Relaxed point defects in Sn3Ti2O9HfB2N2 (P312)

Each is one defect in a periodic cell, named by the atoms that it adds and removes. Nearby atoms may have rearranged, and its site needn't be the most stable one. Unless it was free, the lattice is the bulk crystal's, which may come from another functional.

One N vacancy (B12Hf6N11O54Sn18Ti12, net moment 1 μB), relaxed in r2SCAN:
113
Lattice="-7.659 -4.4219 0 7.659 -4.4219 0 0 0 26.9666" pbc="T T T"
Ti 2.536 -7.36 0
Ti -0.017 -5.886 0
Ti 5.089 -5.886 0
Ti -0.017 -2.938 0
Ti 5.089 -2.938 0
Ti 2.536 -1.464 0
O -0.925 -7.262 1.059
O -3.477 -5.985 1.059
O 1.629 -5.985 1.059
O -5.86 -4.412 1.059
O -0.754 -4.412 1.059
O 4.352 -4.412 1.059
O -3.478 -2.84 1.059
O 1.628 -2.84 1.059
O -0.924 -1.563 1.059
Sn -2.569 -4.412 2.178
Sn 2.537 -4.412 2.178
Sn 7.643 -4.412 2.178
Sn -5.111 -5.868 5.075
Sn -0.009 -5.868 5.074
Sn 5.098 -5.865 5.073
O 0.819 -7.435 6.233
O -1.781 -5.801 6.233
O 3.327 -5.799 6.233
O -4.169 -4.365 6.231
O 0.938 -4.367 6.231
O 6.042 -4.365 6.234
O -1.733 -3.013 6.229
O 3.374 -3.014 6.235
O 0.773 -1.376 6.231
Ti -0.008 -8.814 7.337
Hf 2.546 -7.342 7.344
Ti -2.557 -4.393 7.338
Ti 2.545 -4.395 7.338
Hf -0.007 -2.919 7.343
Hf -2.56 -7.341 7.351
O -6.059 -4.369 8.45
O -0.955 -4.365 8.448
O -0.832 -7.437 8.456
O -3.343 -5.797 8.454
O 1.765 -5.799 8.453
O 4.153 -4.368 8.455
O -3.387 -3.014 8.452
O 1.719 -3.014 8.452
O -0.788 -1.376 8.45
Sn -5.116 -5.866 9.605
Sn -0.003 -5.868 9.617
Sn 5.1 -5.869 9.605
B 0.075 -7.448 13.268
N -1.176 -6.674 13.404
N 0.071 -0.052 13.438
B -2.471 -7.405 13.453
N -3.755 -6.66 13.483
B -3.769 -5.181 13.493
B -1.198 -5.204 13.483
B 3.904 -5.189 13.48
N -2.488 -4.46 13.483
N 2.634 -4.458 13.529
N 5.18 -4.459 13.455
N -5.066 -4.432 13.516
B -5.09 -2.957 13.483
B -2.504 -2.989 13.473
B 0.071 -3.002 13.514
B 2.628 -2.98 13.503
N -1.216 -2.262 13.484
N 1.345 -2.257 13.511
N -3.801 -2.241 13.451
B -1.211 -0.786 13.463
B 1.34 -0.786 13.487
N 0.086 -4.489 13.562
B 1.381 -5.185 13.698
Sn -0.025 -5.907 17.349
Sn 5.075 -5.902 17.361
Sn 2.527 -1.482 17.362
O 0.798 -7.473 18.514
O -1.803 -5.834 18.519
O 3.307 -5.834 18.517
O -4.189 -4.404 18.515
O 0.919 -4.405 18.511
O 6.023 -4.404 18.515
O -1.758 -3.05 18.513
O 3.351 -3.051 18.516
O 0.753 -1.412 18.512
Hf 2.526 -7.378 19.622
Ti -2.58 -4.433 19.628
Ti 2.523 -4.43 19.63
Ti 7.631 -4.429 19.628
Hf -0.029 -2.956 19.616
Hf 5.077 -2.956 19.624
O -0.855 -7.473 20.735
O -3.363 -5.837 20.738
O 1.743 -5.836 20.734
O -6.079 -4.403 20.734
O -0.972 -4.401 20.733
O 4.131 -4.403 20.736
O -3.41 -3.051 20.736
O 1.695 -3.05 20.732
O -0.808 -1.415 20.731
Sn -0.029 -5.902 21.892
Sn 5.079 -5.905 21.891
Sn 2.523 -1.482 21.893
Sn -2.57 -4.413 24.788
Sn 2.536 -4.413 24.788
Sn 7.642 -4.413 24.788
O 0.892 -7.262 25.907
O -1.662 -5.985 25.907
O 3.444 -5.985 25.907
O -4.385 -4.412 25.907
O 0.721 -4.412 25.907
O 5.827 -4.412 25.907
O -1.661 -2.84 25.907
O 3.445 -2.84 25.907
O 0.891 -1.563 25.907
